Relaxed structures from a DFT study of Li on Ga's site in GaAs (F-43m)

They can include metastable forms, forms that only their symmetry keeps from distorting, and reference structures, such as a clean host or a free molecule. Many lattices were held, and may come from another functional. Learned potentials proposed many of the starting structures, and made any amorphous part.

A supercell with the defect (108 As, 107 Ga and 1 Li atoms, charge -2), relaxed in r2SCAN:
216
Lattice="0 0 -17.0037 17.0042 0 0 0 -17.0043 0" pbc="T T T"
Ga 5.672 -11.332 -16.999
Ga 11.333 -5.672 -16.999
Li 0.006 -0.006 -16.997
Ga 2.812 -14.193 -16.946
Ga 14.191 -2.811 -16.946
As 1.395 -15.603 -15.609
As 7.08 -15.588 -15.589
As 12.773 -15.59 -15.59
As 9.921 -12.755 -15.587
As 15.59 -12.773 -15.59
As 4.261 -12.742 -15.589
As 1.415 -9.922 -15.588
As 7.088 -9.915 -15.586
As 12.755 -9.922 -15.587
As 4.248 -7.081 -15.587
As 9.915 -7.088 -15.586
As 15.588 -7.081 -15.588
As 12.742 -4.261 -15.589
As 1.412 -4.226 -15.592
As 7.081 -4.248 -15.587
As 4.228 -1.412 -15.593
As 9.922 -1.416 -15.588
As 15.602 -1.395 -15.609
Ga 2.809 -16.944 -14.196
Ga 0.059 -14.192 -14.193
Ga 5.663 -14.168 -14.168
Ga 11.352 -14.184 -14.184
Ga 14.184 -11.352 -14.184
Ga 2.836 -11.34 -14.168
Ga 8.505 -11.339 -14.172
Ga 0 -8.501 -14.173
Ga 5.664 -8.499 -14.172
Ga 11.339 -8.505 -14.172
Ga 8.499 -5.664 -14.172
Ga 14.168 -5.663 -14.168
Ga 2.818 -5.649 -14.186
Ga 5.65 -2.818 -14.186
Ga 11.34 -2.836 -14.168
Ga 16.942 -2.808 -14.195
Ga 14.193 -0.057 -14.192
Ga 8.502 0.001 -14.174
As 9.921 -15.587 -12.755
As 15.59 -15.589 -12.774
As 7.087 -12.752 -12.752
As 12.756 -12.757 -12.757
As 4.251 -9.916 -12.752
As 9.92 -9.92 -12.753
As 15.587 -9.921 -12.755
As 1.416 -7.081 -12.756
As 7.083 -7.083 -12.753
As 12.752 -7.087 -12.752
As 9.916 -4.252 -12.752
As 4.246 -4.246 -12.758
As 1.411 -1.411 -12.778
As 7.081 -1.416 -12.756
As 4.26 -15.589 -12.744
As 1.415 -12.742 -12.743
As 15.589 -4.26 -12.744
As 12.742 -1.414 -12.744
Ga 14.184 -14.184 -11.352
Ga 2.817 -2.817 -11.354
Ga 0 0.001 -11.358
Ga 5.671 -16.998 -11.333
Ga 2.836 -14.168 -11.341
Ga 8.505 -14.172 -11.339
Ga 0.005 -11.332 -11.332
Ga 5.667 -11.337 -11.337
Ga 11.341 -11.341 -11.34
Ga 2.832 -8.499 -11.34
Ga 8.502 -8.502 -11.338
Ga 14.172 -8.505 -11.339
Ga 5.661 -5.662 -11.342
Ga 11.337 -5.667 -11.337
Ga 16.998 -5.671 -11.333
Ga 8.499 -2.832 -11.34
Ga 14.168 -2.835 -11.342
Ga 11.333 -0.005 -11.332
As 1.415 -15.588 -9.923
As 7.088 -15.586 -9.916
As 12.755 -15.587 -9.921
As 4.252 -12.752 -9.917
As 9.92 -12.753 -9.92
As 15.587 -12.755 -9.921
As 1.418 -9.915 -9.916
As 7.085 -9.919 -9.919
As 12.753 -9.92 -9.92
As 4.25 -7.083 -9.921
As 9.919 -7.085 -9.919
As 15.585 -7.088 -9.915
As 7.083 -4.25 -9.921
As 12.752 -4.251 -9.918
As 1.416 -4.248 -9.923
As 4.248 -1.416 -9.923
As 9.915 -1.418 -9.916
As 15.588 -1.415 -9.924
Ga 0 -14.174 -8.501
Ga 5.665 -14.172 -8.5
Ga 11.34 -14.172 -8.503
Ga 2.832 -11.339 -8.499
Ga 8.502 -11.338 -8.502
Ga 14.172 -11.34 -8.503
Ga -0.001 -8.502 -8.501
Ga 5.666 -8.502 -8.502
Ga 11.338 -8.502 -8.502
Ga 2.831 -5.664 -8.505
Ga 8.502 -5.666 -8.503
Ga 14.171 -5.665 -8.5
Ga -0.001 -2.83 -8.503
Ga 5.664 -2.832 -8.506
Ga 11.339 -2.832 -8.5
Ga 2.83 0 -8.503
Ga 8.502 0.001 -8.502
Ga 14.174 0 -8.502
As 4.249 -15.587 -7.083
As 9.916 -15.586 -7.088
As 15.589 -15.589 -7.081
As 1.417 -12.755 -7.083
As 7.084 -12.753 -7.084
As 12.753 -12.753 -7.086
As 4.251 -9.92 -7.084
As 9.919 -9.919 -7.085
As 15.586 -9.916 -7.088
As 1.418 -7.088 -7.089
As 7.085 -7.085 -7.086
As 12.753 -7.084 -7.084
As 4.252 -4.252 -7.088
As 9.92 -4.251 -7.084
As 15.587 -4.249 -7.083
As 1.416 -1.416 -7.082
As 7.088 -1.418 -7.089
As 12.755 -1.417 -7.083
Ga 11.334 -16.999 -5.67
Ga 2.82 -14.184 -5.652
Ga 8.501 -14.172 -5.664
Ga 14.17 -14.17 -5.661
Ga 5.663 -11.342 -5.662
Ga 11.338 -11.338 -5.666
Ga 16.999 -11.334 -5.67
Ga 2.832 -8.505 -5.665
Ga 8.502 -8.502 -5.666
Ga 14.172 -8.501 -5.664
Ga 0.004 -5.672 -5.672
Ga 5.668 -5.667 -5.668
Ga 11.341 -5.663 -5.663
Ga 2.836 -2.836 -5.664
Ga 8.505 -2.832 -5.665
Ga 14.184 -2.82 -5.652
Ga 5.672 -0.005 -5.672
Ga 0.001 -0.001 -5.647
As 12.746 -15.591 -4.259
As 9.918 -12.753 -4.251
As 15.591 -12.746 -4.258
As 7.084 -9.921 -4.251
As 12.753 -9.918 -4.251
As 4.252 -7.087 -4.252
As 9.921 -7.084 -4.251
As 1.415 -4.261 -4.262
As 7.087 -4.252 -4.252
As 4.261 -1.415 -4.263
As 1.415 -15.591 -4.231
As 7.083 -15.587 -4.249
As 4.247 -12.757 -4.247
As 1.417 -9.922 -4.249
As 15.587 -7.083 -4.249
As 12.757 -4.247 -4.247
As 9.921 -1.417 -4.249
As 15.591 -1.415 -4.231
Ga 14.197 -16.948 -2.809
Ga 5.652 -14.184 -2.82
Ga 11.343 -14.17 -2.835
Ga 16.948 -14.198 -2.808
Ga 2.82 -11.352 -2.819
Ga 8.501 -11.34 -2.832
Ga 14.17 -11.343 -2.834
Ga 0 -8.503 -2.83
Ga 5.665 -8.504 -2.833
Ga 11.34 -8.501 -2.832
Ga 2.836 -5.663 -2.836
Ga 8.505 -5.666 -2.833
Ga 14.185 -5.652 -2.82
Ga 0.058 -2.812 -2.811
Ga 5.663 -2.836 -2.836
Ga 11.352 -2.82 -2.82
Ga 2.812 -0.059 -2.813
Ga 8.502 0 -2.83
As 4.23 -15.59 -1.415
As 9.923 -15.589 -1.416
As 15.613 -15.614 -1.392
As 1.414 -12.774 -1.414
As 7.083 -12.755 -1.418
As 12.746 -12.746 -1.413
As 4.249 -9.921 -1.418
As 9.916 -9.917 -1.418
As 15.589 -9.923 -1.415
As 1.415 -7.081 -1.416
As 7.088 -7.089 -1.418
As 12.755 -7.083 -1.417
As 4.26 -4.26 -1.416
As 9.921 -4.249 -1.418
As 15.59 -4.23 -1.414
As 1.395 -1.394 -1.402
As 7.081 -1.415 -1.417
As 12.773 -1.414 -1.415
Ga 14.197 -14.198 -0.057
Ga 2.809 -2.808 -0.062
Ga 8.502 -14.174 0
Ga 0.001 -11.358 0.001
Ga 11.334 -11.335 -0.005
Ga 2.831 -8.502 0
Ga 8.503 -8.502 -0.001
Ga 14.174 -8.503 0
Ga 5.671 -5.671 -0.006
Ga 0 -5.646 0
Ga 8.502 -2.83 -0.001
Ga 5.647 0.001 -0.001
Ga 11.357 -0.001 0
